Relaxed structures from a DFT study of interstitial H in amorphous In-Zn oxide (In:Zn = 1:3)

They can include metastable forms and reference structures, such as a clean host or a free molecule. Learned potentials proposed many of the starting structures, and made any amorphous part.

A periodic cell (HIn18O81Zn54, charge +1), relaxed in r2SCAN:
154
Lattice="12.2725 0 0 0 12.2725 0 0 0 12.2725" pbc="T T T"
O 6.972 1.579 0.027
Zn 2.078 0.587 0.2
O 11.899 8.847 0.174
Zn 2.547 9.362 0.254
Zn 10.116 7.94 0.366
In 9.032 1.272 0.486
O 4.525 6.807 0.548
O 0.14 12.186 0.505
Zn 2.965 3.311 0.557
Zn 5.38 5.029 0.633
O 9.276 11.153 0.676
In 10.48 4.32 0.815
O 10.891 2.29 0.916
Zn 5.296 1.909 0.975
O 0.326 4.473 1.148
O 7.198 5.661 1.151
O 1.921 7.832 1.337
Zn 5.289 11.009 1.434
Zn 7.275 7.572 1.614
O 4.002 9.616 1.627
O 2.04 1.959 1.707
O 4.541 3.638 1.732
Zn 0.238 8.558 2.046
Zn 0.249 2.594 2.147
O 9.164 8.259 2.099
O 5.059 0.456 2.312
In 3.81 7.467 2.43
O 7.118 10.576 2.396
O 8.594 1.131 2.507
Zn 9.277 10.309 2.502
Zn 0.297 11.833 2.466
Zn 7.844 4.783 2.772
O 9.898 4.838 2.765
Zn 0.841 5.418 2.803
H 7.818 2.383 2.942
O 2.764 5.681 2.945
O 11.607 10.133 2.851
Zn 6.956 0.243 2.96
Zn 3.272 1.072 2.994
O 5.887 7.635 3.138
O 7.14 3.074 3.217
O 11.92 1.165 3.326
O 12.064 7.06 3.293
Zn 3.214 10.207 3.309
O 2.118 11.745 3.355
In 9.938 6.91 3.637
Zn 10.031 0.879 3.75
In 3.799 4.159 3.78
O 2.81 8.395 4.044
In 6.452 9.443 3.956
O 0.415 3.911 4.165
O 8.03 6.144 4.154
Zn 10.729 3.981 4.341
O 9.443 11.271 4.292
O 4.023 2.164 4.45
Zn 1.089 7.793 4.659
O 4.683 10.227 4.714
O 6.687 0.417 4.896
O 5.457 4.732 4.937
Zn 6.271 6.514 4.948
In 6.182 2.619 5.041
In 11.149 10.237 5.02
Zn 0.028 1.777 5.16
O 10.313 2.256 5.196
O 10.25 8.292 5.305
Zn 1.649 11.487 5.26
Zn 4.954 12.059 5.371
O 0.848 9.586 5.577
O 10.328 5.329 5.722
Zn 3.678 8.657 5.705
O 7.499 9.559 5.743
O 12.092 12.031 5.663
Zn 8.124 11.498 5.761
O 2.917 4.284 5.881
Zn 1.015 4.697 5.926
Zn 8.379 5.063 5.854
O 3.211 0.031 6.168
O 0.91 6.673 6.217
Zn 11.334 6.997 6.347
O 5.06 7.421 6.302
O 7.709 3.308 6.358
In 3.223 2.291 6.612
Zn 4.132 5.532 6.748
O 1.119 1.951 6.823
O 7.653 6.598 6.774
O 5.299 1.886 6.929
In 8.87 8.359 7.028
Zn 6.006 9.062 6.958
In 9.399 2.117 7.054
O 8.334 0.295 7.378
Zn 0.163 0.203 7.504
O 3.207 9.228 7.505
Zn 1.163 9.426 7.458
O 5.684 10.951 7.542
O 9.978 10.077 7.695
O 0.176 4.541 7.773
Zn 10.533 4.981 7.757
Zn 6.412 0.531 7.916
Zn 6.49 3.19 7.97
In 3.59 11.278 7.968
O 5.425 4.756 8.093
O 10.325 7.008 8.073
O 10.949 1.157 8.241
O 1.474 11.258 8.26
O 2.892 6.106 8.428
O 9.402 3.658 8.48
Zn 0.917 6.306 8.452
In 6.696 6.36 8.597
O 7.242 8.569 8.569
In 0.708 2.777 8.824
O 2.931 3.032 8.808
O 0.533 8.338 8.854
Zn 11.014 9.133 9.056
In 9.655 11.867 9.071
In 3.513 7.978 9.182
Zn 6.409 10.224 9.327
O 6.914 1.888 9.373
O 4.4 0.139 9.505
In 3.996 4.765 9.769
O 5.108 6.77 9.932
O 8.212 6.247 10.029
O 11.448 10.909 10.024
Zn 3.325 1.653 10.1
Zn 9.894 2.89 10.145
Zn 10.311 6.525 10.105
O 4.793 9.454 10.117
O 7.864 11.216 10.119
Zn 1.06 11.516 10.142
O 12.263 6.196 10.322
O 1.26 1.197 10.351
Zn 8.092 8.224 10.374
O 11.829 3.301 10.546
Zn 6.569 0.451 10.718
O 9.94 8.543 10.673
O 9.935 0.977 10.855
Zn 0.509 8.001 10.866
Zn 7.008 3.079 10.981
O 2.459 8.047 10.99
Zn 4.187 11.109 10.995
O 5.501 4.192 11.142
Zn 0.575 4.727 11.428
Zn 11.84 1.52 11.542
O 2.569 4.726 11.502
Zn 5.362 7.982 11.475
O 2.368 11.048 11.602
O 8.824 3.567 11.701
Zn 8.125 5.455 11.754
O 5.872 11.309 11.923
O 3.741 1.63 11.965
In 11.087 10.739 12.044
O 10.018 6.096 12.14
O 7.151 8.532 12.097
Zn 7.651 10.462 12.091
Zn 2.627 6.518 12.245

A periodic cell (HIn18O81Zn54, charge +1), relaxed in HSE06:
154
Lattice="12.2725 0 0 0 12.2725 0 0 0 12.2725" pbc="T T T"
O 6.987 1.585 0.027
Zn 2.083 0.592 0.162
O 11.887 8.851 0.18
Zn 2.562 9.364 0.251
Zn 10.109 7.934 0.37
In 9.036 1.283 0.479
Zn 2.988 3.305 0.546
O 0.136 12.196 0.495
Zn 5.389 5.034 0.641
O 4.529 6.814 0.565
O 9.279 11.133 0.669
In 10.466 4.328 0.835
O 10.877 2.305 0.885
Zn 5.299 1.9 0.967
O 0.305 4.468 1.157
O 7.204 5.662 1.164
O 1.926 7.837 1.336
Zn 5.302 11.007 1.433
Zn 7.275 7.569 1.626
O 4.006 9.619 1.63
O 2.044 1.948 1.675
O 4.548 3.637 1.731
Zn 0.236 8.542 2.043
Zn 0.244 2.565 2.089
O 9.167 8.254 2.115
O 5.064 0.456 2.305
In 3.795 7.469 2.435
O 7.107 10.568 2.426
O 8.607 1.113 2.49
Zn 9.239 10.311 2.5
Zn 0.316 11.849 2.463
Zn 7.84 4.783 2.792
O 9.898 4.844 2.776
Zn 0.838 5.397 2.821
O 11.644 10.14 2.847
H 7.843 2.368 2.94
Zn 6.958 0.246 2.964
Zn 3.275 1.08 2.983
O 2.767 5.678 2.957
O 5.873 7.644 3.148
O 7.173 3.053 3.223
O 11.919 1.181 3.311
O 12.057 7.056 3.302
Zn 3.215 10.201 3.308
O 2.132 11.747 3.356
In 9.934 6.915 3.65
Zn 10.036 0.877 3.752
In 3.82 4.17 3.778
O 2.805 8.393 4.045
In 6.432 9.437 3.969
O 0.414 3.918 4.211
O 8.036 6.154 4.163
O 9.455 11.261 4.293
O 4.009 2.183 4.441
Zn 10.731 3.987 4.357
Zn 1.083 7.796 4.666
O 4.677 10.221 4.724
O 6.685 0.419 4.896
O 5.497 4.706 4.879
Zn 6.258 6.503 4.946
In 6.19 2.617 5.03
In 11.172 10.238 4.974
Zn 0.023 1.799 5.149
O 10.304 2.252 5.203
O 10.256 8.305 5.309
Zn 1.651 11.495 5.255
Zn 4.962 12.046 5.386
O 0.844 9.592 5.582
O 12.096 12.036 5.638
O 10.318 5.331 5.731
Zn 3.67 8.659 5.711
O 7.496 9.546 5.734
Zn 8.125 11.487 5.759
O 2.949 4.3 5.892
Zn 1.041 4.717 5.942
Zn 8.37 5.07 5.87
O 3.213 0.039 6.169
O 0.905 6.689 6.231
O 5.043 7.415 6.298
O 7.703 3.303 6.358
Zn 11.323 6.995 6.352
In 3.227 2.3 6.589
O 1.13 1.96 6.836
Zn 4.095 5.568 6.806
O 7.642 6.61 6.787
O 5.289 1.891 6.904
In 8.873 8.352 7.031
Zn 6.018 9.046 6.958
In 9.386 2.099 7.051
O 8.315 0.293 7.375
Zn 0.15 0.212 7.483
O 3.204 9.221 7.523
Zn 1.16 9.422 7.467
O 5.666 10.943 7.53
Zn 10.553 4.96 7.748
O 9.935 10.061 7.735
O 0.2 4.549 7.786
Zn 6.396 0.534 7.91
Zn 6.466 3.191 7.949
In 3.571 11.272 7.949
O 5.425 4.773 8.105
O 10.316 6.988 8.074
O 10.909 1.106 8.223
O 1.464 11.259 8.245
O 9.424 3.635 8.462
O 2.891 6.123 8.464
Zn 0.909 6.32 8.476
In 6.698 6.361 8.606
O 7.233 8.567 8.571
In 0.76 2.801 8.825
O 2.953 3.05 8.813
O 0.507 8.347 8.864
Zn 10.996 9.143 9.079
In 9.642 11.854 9.068
In 3.52 7.989 9.203
Zn 6.393 10.224 9.311
O 6.87 1.892 9.368
O 4.379 0.118 9.473
In 4.006 4.777 9.785
O 5.109 6.78 9.928
O 8.198 6.241 10.031
Zn 3.34 1.644 10.079
Zn 9.904 2.895 10.142
Zn 10.311 6.53 10.111
O 4.793 9.451 10.131
O 11.435 10.915 10.052
O 7.854 11.214 10.105
Zn 1.054 11.514 10.128
O 1.27 1.195 10.335
O 12.262 6.196 10.343
Zn 8.093 8.21 10.367
O 11.851 3.289 10.519
Zn 6.606 0.452 10.728
O 9.936 8.525 10.681
O 9.914 0.977 10.852
Zn 0.507 8.001 10.875
Zn 7.003 3.076 10.974
O 2.456 8.05 10.991
Zn 4.197 11.123 10.983
O 5.514 4.217 11.142
Zn 0.572 4.714 11.434
Zn 11.823 1.508 11.505
O 2.57 4.731 11.504
Zn 5.371 7.98 11.482
O 2.374 11.048 11.591
O 8.823 3.575 11.69
Zn 8.131 5.453 11.762
O 3.758 1.635 11.943
O 5.879 11.313 11.922
O 7.16 8.527 12.096
Zn 7.657 10.456 12.067
In 11.097 10.742 12.065
O 10.018 6.087 12.151
Zn 2.644 6.525 12.244

A periodic cell (HIn18O81Zn54, charge -1), relaxed in r2SCAN:
154
Lattice="12.2725 0 0 0 12.2725 0 0 0 12.2725" pbc="T T T"
Zn 2.061 0.478 0.095
O 0.325 9.142 0.117
O 7.048 1.762 0.233
O 9.876 6.314 0.158
Zn 2.348 9.306 0.292
O 0.052 12.111 0.341
In 9.113 1.201 0.433
Zn 3.196 3.125 0.427
O 9.323 11.243 0.433
Zn 5.405 4.944 0.615
O 4.799 6.807 0.6
O 10.9 2.358 0.805
In 10.473 4.4 0.77
Zn 9.025 8.001 0.793
H 10.286 8.986 1.029
O 0.321 4.511 1.126
O 7.281 5.173 1.225
O 2.023 7.418 1.224
Zn 5.327 11.049 1.43
O 2.057 1.883 1.494
O 3.978 9.596 1.502
Zn 5.761 2.211 1.66
O 4.48 3.69 1.809
Zn 11.793 8.697 1.881
Zn 0.294 2.631 2.049
Zn 1.039 5.964 2.193
O 7.168 10.715 2.337
Zn 0.21 11.859 2.318
O 5.055 0.461 2.359
O 8.898 0.721 2.439
Zn 7.043 6.596 2.432
In 3.807 7.447 2.416
Zn 9.35 10.974 2.464
O 8.441 7.979 2.698
O 9.94 4.647 2.79
Zn 3.224 1.033 2.905
Zn 8.03 4.096 2.868
O 11.312 10.348 2.898
Zn 7.084 0.4 3.075
O 11.931 7.171 3.087
O 11.977 1.214 3.233
O 6.959 2.599 3.199
O 2.716 5.76 3.178
Zn 3.335 10.228 3.239
O 2.089 11.674 3.198
O 5.687 7.457 3.48
In 6.805 9.259 3.723
In 9.842 6.699 3.757
Zn 10.132 0.929 3.888
In 3.65 4.145 3.887
O 2.753 8.476 3.967
O 7.897 5.666 4.116
Zn 10.942 3.96 4.341
O 3.862 2.131 4.427
O 0.561 3.643 4.357
Zn 1 7.849 4.453
O 4.89 10.025 4.54
O 9.382 11.422 4.55
O 6.647 0.367 4.98
O 5.378 4.572 5.018
Zn 0.156 1.804 5.111
In 6.09 2.517 5.098
Zn 1.595 11.398 5.089
O 10.347 2.304 5.239
Zn 6.261 6.295 5.17
O 10.254 8.208 5.23
In 11.002 10.281 5.2
Zn 4.974 11.825 5.238
Zn 3.793 8.515 5.548
O 0.738 9.573 5.502
O 10.345 5.377 5.597
O 12.132 12.094 5.591
O 7.53 9.476 5.678
Zn 1.052 4.769 5.886
Zn 8.447 4.858 5.908
Zn 7.997 11.472 5.918
O 2.911 4.248 6.005
O 0.971 6.721 6.043
O 3.223 12.151 5.996
Zn 11.423 7.028 6.321
O 7.667 3.167 6.402
O 5.043 7.314 6.43
In 3.205 2.214 6.579
O 7.709 6.457 6.725
Zn 4.132 5.472 6.841
Zn 6.023 9.011 6.842
O 1.172 1.855 6.907
In 8.902 8.297 6.919
O 5.233 1.841 6.993
In 9.399 2.052 7.051
Zn 1.258 9.284 7.322
O 3.279 9.133 7.403
O 10.143 10.054 7.396
Zn 0.186 0.134 7.466
O 8.239 0.297 7.55
O 5.711 10.899 7.46
O 0.185 4.612 7.763
Zn 10.544 5.106 7.825
In 3.574 11.19 7.818
Zn 6.456 3.107 8.028
O 10.384 7.064 8
Zn 6.256 0.5 8.141
O 5.537 4.762 8.123
O 10.967 1.131 8.171
O 1.484 11.14 8.177
O 9.442 3.692 8.391
O 7.314 8.517 8.415
O 2.945 6.068 8.496
Zn 0.973 6.271 8.522
In 6.839 6.367 8.641
In 0.734 2.797 8.767
O 2.953 3.045 8.796
O 0.645 8.253 8.788
Zn 11.149 9.147 8.828
In 3.689 7.946 9.135
In 9.68 11.899 9.083
Zn 6.503 10.236 9.194
O 4.355 0.028 9.376
O 6.651 1.867 9.557
In 4.095 4.683 9.758
Zn 3.214 1.524 9.937
O 11.475 10.961 9.863
O 5.229 6.718 9.974
O 8.164 10.709 10.004
Zn 9.986 2.977 10.071
O 8.354 6.439 10.088
O 5.01 9.373 10.085
Zn 1.095 11.436 10.076
O 1.251 1.137 10.247
Zn 8.42 8.583 10.173
O 0.018 6.173 10.431
O 11.921 3.289 10.507
Zn 10.392 6.653 10.454
O 10.323 8.638 10.561
O 9.883 1.09 10.728
Zn 0.638 7.984 10.826
O 2.617 8.04 10.919
Zn 4.235 10.93 10.908
Zn 7.184 3.102 11.013
O 5.595 4.155 11.142
Zn 5.707 0.994 11.216
Zn 0.713 4.657 11.431
Zn 11.826 1.446 11.467
O 8.941 3.763 11.544
O 2.699 4.646 11.483
Zn 5.684 7.93 11.483
O 2.437 11.025 11.495
O 3.878 1.531 11.751
Zn 8.089 5.569 11.768
In 11.05 10.444 11.846
O 5.872 11.412 11.869
O 7.474 8.591 11.967
Zn 7.637 10.614 11.98
Zn 2.96 6.494 12.053

A periodic cell (HIn18O81Zn54, charge -1), relaxed in HSE06:
154
Lattice="12.2725 0 0 0 12.2725 0 0 0 12.2725" pbc="T T T"
Zn 2.054 0.487 0.058
O 0.317 9.151 0.124
O 7.072 1.763 0.233
O 9.87 6.311 0.166
Zn 2.348 9.309 0.286
O 0.045 12.119 0.336
In 9.121 1.185 0.44
Zn 3.214 3.117 0.424
O 9.325 11.242 0.417
Zn 5.411 4.948 0.619
O 4.796 6.811 0.607
O 10.881 2.368 0.784
In 10.455 4.404 0.785
Zn 9.023 8.003 0.795
H 10.274 9.016 1.032
O 0.296 4.514 1.122
O 7.281 5.182 1.235
O 2.023 7.417 1.227
Zn 5.343 11.043 1.431
O 2.058 1.876 1.472
O 3.979 9.597 1.503
Zn 5.78 2.2 1.674
O 4.498 3.678 1.802
Zn 11.787 8.701 1.888
Zn 0.284 2.605 2.005
Zn 1.038 5.96 2.194
Zn 0.211 11.864 2.321
O 5.062 0.455 2.36
O 8.905 0.695 2.434
Zn 7.05 6.601 2.446
In 3.798 7.444 2.414
O 7.167 10.694 2.361
Zn 9.352 10.958 2.46
O 8.449 7.97 2.702
O 9.934 4.649 2.797
Zn 3.226 1.03 2.894
Zn 8.013 4.108 2.875
O 11.312 10.354 2.902
Zn 7.095 0.379 3.091
O 2.736 5.737 3.15
O 11.925 7.17 3.087
O 11.97 1.224 3.225
O 6.979 2.581 3.21
Zn 3.331 10.213 3.234
O 2.095 11.669 3.201
O 5.678 7.46 3.474
In 6.794 9.245 3.732
In 9.839 6.694 3.762
Zn 10.134 0.915 3.892
In 3.681 4.15 3.882
O 2.747 8.463 3.963
O 7.9 5.674 4.125
O 3.847 2.141 4.417
O 0.54 3.647 4.403
Zn 10.926 3.954 4.356
Zn 0.988 7.859 4.458
O 4.884 10.013 4.545
O 9.39 11.414 4.563
O 6.647 0.363 4.992
O 5.408 4.544 4.981
Zn 0.137 1.813 5.117
In 6.103 2.506 5.096
Zn 1.592 11.404 5.088
O 10.322 2.293 5.245
Zn 6.244 6.282 5.171
O 10.25 8.202 5.221
In 11.001 10.281 5.21
Zn 4.983 11.802 5.255
Zn 3.782 8.516 5.547
O 0.727 9.579 5.509
O 10.332 5.374 5.604
O 12.137 12.104 5.588
O 7.53 9.458 5.67
Zn 1.072 4.78 5.897
Zn 8.431 4.862 5.919
Zn 8.004 11.463 5.926
O 2.938 4.259 6.002
O 0.963 6.731 6.043
O 3.227 12.149 5.998
Zn 11.413 7.027 6.317
O 7.662 3.161 6.411
O 5.028 7.31 6.419
In 3.206 2.221 6.547
O 7.692 6.46 6.735
Zn 6.03 8.997 6.835
O 1.191 1.867 6.937
Zn 4.106 5.495 6.885
In 8.904 8.28 6.908
O 5.219 1.849 6.976
In 9.388 2.041 7.054
Zn 1.263 9.29 7.329
O 3.282 9.131 7.42
O 10.141 10.024 7.373
Zn 0.183 0.151 7.464
O 5.701 10.891 7.452
O 8.228 0.294 7.557
O 0.211 4.624 7.778
Zn 10.564 5.09 7.808
In 3.567 11.187 7.807
Zn 6.43 3.114 8.018
O 10.376 7.052 7.992
Zn 6.246 0.508 8.127
O 5.536 4.78 8.136
O 10.929 1.09 8.157
O 1.486 11.146 8.169
O 9.466 3.676 8.377
O 7.316 8.513 8.405
O 2.945 6.082 8.527
Zn 0.968 6.289 8.545
In 6.839 6.374 8.648
In 0.798 2.834 8.778
O 2.98 3.066 8.812
O 0.626 8.266 8.791
Zn 11.129 9.15 8.831
In 9.666 11.911 9.099
In 3.688 7.955 9.151
Zn 6.495 10.22 9.178
O 4.351 0.015 9.352
O 6.631 1.875 9.553
In 4.11 4.697 9.776
Zn 3.235 1.519 9.922
O 11.459 10.968 9.872
O 5.229 6.734 9.967
O 8.158 10.708 9.982
Zn 10.006 2.987 10.069
O 8.343 6.444 10.086
O 5.004 9.376 10.088
Zn 1.09 11.439 10.064
O 1.27 1.138 10.247
Zn 8.419 8.576 10.168
O 0.016 6.179 10.447
O 11.949 3.282 10.487
Zn 10.389 6.663 10.476
O 10.319 8.643 10.567
O 9.87 1.097 10.731
Zn 0.634 7.993 10.831
O 2.611 8.042 10.918
Zn 4.239 10.945 10.9
Zn 7.194 3.094 11.012
O 5.628 4.192 11.135
Zn 5.727 0.992 11.227
Zn 11.814 1.439 11.442
Zn 0.713 4.659 11.439
O 8.951 3.783 11.529
O 2.708 4.652 11.487
Zn 5.678 7.936 11.488
O 2.438 11.025 11.483
O 3.898 1.536 11.733
Zn 8.089 5.568 11.767
In 11.056 10.453 11.849
Zn 7.644 10.609 11.95
O 5.878 11.411 11.87
O 7.474 8.59 11.96
Zn 2.965 6.502 12.057

A periodic cell (HIn18O81Zn54, charge -1), relaxed in r2SCAN:
154
Lattice="12.2725 0 0 0 12.2725 0 0 0 12.2725" pbc="T T T"
Zn 2.024 0.509 0.058
O 0.246 9.079 0.154
O 6.897 1.701 0.268
Zn 2.285 9.283 0.314
Zn 3.231 3.156 0.391
O 12.236 12.155 0.392
In 9.021 1.721 0.47
O 4.762 6.785 0.625
O 9.361 10.281 0.616
Zn 5.467 4.964 0.664
O 10.882 2.692 0.798
In 10.68 4.877 0.92
Zn 8.944 8.312 0.875
O 0.472 4.61 1.147
O 7.379 5.319 1.202
O 2.001 7.435 1.301
O 1.998 1.948 1.427
O 10.344 7.122 1.42
O 3.916 9.612 1.505
Zn 5.226 11.107 1.468
Zn 5.678 2.096 1.744
O 4.52 3.672 1.812
Zn 11.911 8.402 1.9
Zn 0.24 2.677 2.003
O 9.102 0.564 2.197
O 7.053 10.842 2.287
Zn 0.162 11.777 2.35
Zn 1.154 5.928 2.381
Zn 7.091 6.778 2.397
In 3.831 7.499 2.439
O 4.858 0.423 2.542
Zn 9.44 10.809 2.501
O 9.962 4.64 2.838
O 8.325 8.291 2.788
Zn 3.014 1.117 2.886
Zn 8.02 4.19 2.858
O 11.377 10.155 2.873
Zn 7.338 0.407 3.043
O 7.105 2.542 3.117
O 12.007 1.215 3.186
Zn 3.249 10.24 3.229
O 2.011 11.686 3.209
O 2.853 5.798 3.267
O 12.144 7.068 3.378
In 9.877 6.836 3.54
O 5.691 7.52 3.492
Zn 10.17 0.896 3.81
In 6.743 9.399 3.754
In 3.767 4.149 3.885
O 2.805 8.503 4.029
O 7.962 5.797 4.051
O 3.849 2.125 4.415
O 0.593 3.653 4.369
Zn 10.966 3.963 4.358
O 4.863 10.154 4.509
O 9.387 11.391 4.473
Zn 1.126 7.845 4.642
Zn 4.838 12.117 4.697
O 6.702 0.382 4.901
O 5.564 4.537 4.872
Zn 0.172 1.799 5.073
In 6.213 2.511 5.061
Zn 6.266 6.342 5.129
Zn 1.59 11.415 5.127
O 10.347 2.254 5.188
O 10.231 8.157 5.194
In 11.014 10.223 5.185
Zn 3.9 8.644 5.565
O 0.764 9.593 5.56
O 12.087 12.086 5.558
O 10.359 5.264 5.682
O 7.52 9.509 5.718
Zn 8.437 4.919 5.842
Zn 1.128 4.736 5.908
Zn 8.001 11.465 5.902
O 3.253 12.191 5.912
O 3.027 4.292 5.996
O 0.984 6.691 6.237
Zn 11.387 6.937 6.201
O 7.721 3.197 6.393
O 5.076 7.348 6.431
In 3.236 2.235 6.57
O 7.688 6.474 6.725
O 1.191 1.847 6.87
O 5.278 1.842 6.932
Zn 4.114 5.59 6.89
In 8.911 8.271 6.905
Zn 6.073 9.035 6.943
In 9.444 2.06 7.032
O 10.168 9.998 7.325
Zn 0.163 0.137 7.425
O 3.325 9.18 7.43
Zn 1.301 9.343 7.375
O 8.31 0.295 7.529
O 5.792 10.891 7.61
Zn 10.606 4.949 7.697
In 3.66 11.257 7.721
O 0.243 4.536 7.752
Zn 6.324 0.486 8.039
Zn 6.447 3.117 7.985
O 10.385 6.956 7.962
O 5.535 4.771 8.124
O 1.53 11.215 8.135
O 10.991 1.147 8.22
O 9.45 3.646 8.428
Zn 0.966 6.316 8.412
O 2.944 6.112 8.492
O 7.377 8.518 8.485
In 6.847 6.374 8.659
In 0.725 2.739 8.767
O 2.956 3.032 8.779
O 0.638 8.32 8.813
Zn 11.159 9.23 8.812
In 3.657 7.98 9.182
In 9.651 11.989 9.189
Zn 6.522 10.232 9.336
O 4.258 12.256 9.427
O 6.577 1.803 9.495
In 4.053 4.712 9.746
Zn 3.21 1.534 9.944
O 11.462 10.989 9.859
Zn 10.42 6.62 9.967
O 5.216 6.712 9.962
Zn 1.118 11.465 10.017
Zn 9.983 3.007 10.133
O 8.383 6.39 10.109
O 4.994 9.349 10.147
O 8.188 10.757 10.133
O 1.247 1.143 10.312
O 0.034 6.155 10.327
Zn 8.454 8.585 10.253
O 11.912 3.267 10.495
O 10.368 8.547 10.516
Zn 0.57 7.958 10.824
O 9.879 1.053 10.895
Zn 6.947 3.04 10.949
Zn 4.143 10.882 10.924
O 2.567 8.02 10.96
Zn 5.65 0.895 11.168
O 5.463 4.155 11.189
Zn 0.695 4.658 11.379
O 8.694 3.547 11.504
O 2.668 4.657 11.464
Zn 5.635 7.887 11.502
O 2.344 11.008 11.526
Zn 11.794 1.514 11.56
H 10.146 5.564 11.636
Zn 8.226 5.439 11.735
O 3.86 1.507 11.773
In 11.123 10.489 11.849
O 5.806 11.365 11.898
O 7.403 8.543 11.952
Zn 2.897 6.479 12.118
Zn 7.574 10.605 12.111

A periodic cell (HIn18O81Zn54, charge -1), relaxed in HSE06:
154
Lattice="12.2725 0 0 0 12.2725 0 0 0 12.2725" pbc="T T T"
Zn 2.029 0.512 0.029
O 0.24 9.081 0.154
O 6.908 1.709 0.278
Zn 2.29 9.281 0.304
Zn 3.238 3.152 0.389
O 12.239 12.154 0.386
In 9.025 1.728 0.472
O 4.77 6.793 0.63
O 9.367 10.297 0.602
Zn 5.466 4.966 0.662
O 10.876 2.698 0.791
In 10.686 4.874 0.948
Zn 8.941 8.338 0.884
O 0.464 4.614 1.149
O 7.374 5.322 1.207
O 2.015 7.438 1.295
O 2.001 1.938 1.413
O 10.329 7.128 1.431
O 3.924 9.613 1.507
Zn 5.252 11.101 1.479
Zn 5.686 2.099 1.761
O 4.524 3.668 1.807
Zn 11.89 8.411 1.901
Zn 0.24 2.654 1.981
O 9.098 0.579 2.197
O 7.063 10.837 2.328
Zn 1.163 5.938 2.375
Zn 7.083 6.778 2.405
In 3.827 7.498 2.436
Zn 0.166 11.781 2.351
Zn 9.427 10.825 2.495
O 4.864 0.419 2.551
O 9.957 4.645 2.848
O 8.308 8.288 2.784
Zn 3.014 1.109 2.881
Zn 8.009 4.203 2.862
O 11.362 10.167 2.871
Zn 7.345 0.407 3.064
O 7.106 2.544 3.134
O 12.005 1.217 3.188
O 2.873 5.78 3.237
Zn 3.251 10.226 3.225
O 2.016 11.675 3.211
O 12.142 7.07 3.367
In 9.865 6.843 3.529
O 5.68 7.523 3.492
Zn 10.176 0.891 3.817
In 6.737 9.387 3.764
In 3.786 4.153 3.884
O 2.802 8.491 4.025
O 7.966 5.806 4.059
O 3.823 2.137 4.406
O 0.575 3.65 4.405
Zn 10.952 3.958 4.374
O 4.863 10.145 4.514
O 9.394 11.393 4.481
Zn 1.114 7.851 4.638
Zn 4.848 12.106 4.704
O 6.702 0.392 4.919
O 5.578 4.523 4.857
Zn 0.155 1.804 5.086
In 6.227 2.511 5.07
Zn 6.258 6.338 5.129
Zn 1.585 11.416 5.126
O 10.329 2.245 5.202
O 10.224 8.146 5.174
In 11.01 10.221 5.184
Zn 3.892 8.637 5.561
O 0.751 9.595 5.558
O 12.09 12.089 5.559
O 10.351 5.248 5.7
O 7.524 9.499 5.711
Zn 1.142 4.742 5.916
Zn 8.431 4.926 5.858
Zn 8.008 11.46 5.908
O 3.256 12.188 5.914
O 3.045 4.297 5.995
O 0.972 6.697 6.231
Zn 11.373 6.924 6.192
O 7.716 3.195 6.406
O 5.07 7.351 6.424
In 3.232 2.24 6.543
O 7.675 6.479 6.735
O 1.206 1.851 6.9
O 5.262 1.852 6.918
Zn 4.11 5.595 6.918
In 8.915 8.255 6.89
Zn 6.085 9.025 6.937
In 9.432 2.048 7.038
O 10.173 9.963 7.291
Zn 0.156 0.147 7.427
O 3.324 9.173 7.44
Zn 1.302 9.34 7.373
O 8.297 0.295 7.539
O 5.781 10.883 7.6
Zn 10.63 4.927 7.692
In 3.651 11.244 7.708
O 0.268 4.543 7.768
O 10.375 6.939 7.949
Zn 6.307 0.488 8.03
Zn 6.421 3.117 7.981
O 5.541 4.784 8.142
O 1.526 11.212 8.126
O 10.956 1.112 8.214
O 9.473 3.627 8.421
Zn 0.966 6.331 8.417
O 2.949 6.122 8.512
O 7.387 8.511 8.478
In 6.854 6.377 8.669
In 0.779 2.768 8.78
O 2.977 3.047 8.79
O 0.616 8.328 8.808
Zn 11.144 9.247 8.814
In 3.665 7.983 9.188
In 9.638 12.01 9.21
Zn 6.517 10.217 9.314
O 4.25 12.241 9.399
O 6.548 1.804 9.497
In 4.06 4.723 9.756
Zn 3.228 1.525 9.926
Zn 10.422 6.641 9.947
O 11.445 10.998 9.873
O 5.222 6.725 9.954
Zn 1.115 11.466 10.005
Zn 9.998 3.017 10.138
O 8.383 6.377 10.111
O 4.991 9.35 10.146
O 8.179 10.768 10.108
Zn 8.453 8.573 10.245
O 1.26 1.142 10.3
O 0.023 6.159 10.339
O 11.934 3.258 10.484
O 10.36 8.553 10.509
Zn 0.569 7.962 10.819
O 9.87 1.054 10.907
Zn 6.944 3.034 10.948
O 2.566 8.02 10.948
Zn 4.151 10.893 10.913
Zn 5.66 0.895 11.192
O 5.476 4.176 11.18
Zn 0.693 4.665 11.384
Zn 11.788 1.504 11.542
O 8.691 3.538 11.496
O 2.674 4.664 11.464
Zn 5.636 7.894 11.502
O 2.348 11.003 11.513
Zn 8.236 5.426 11.743
H 10.148 5.542 11.675
O 3.866 1.509 11.757
O 7.41 8.546 11.94
In 11.134 10.494 11.856
O 5.812 11.364 11.905
Zn 2.914 6.488 12.114
Zn 7.587 10.603 12.064
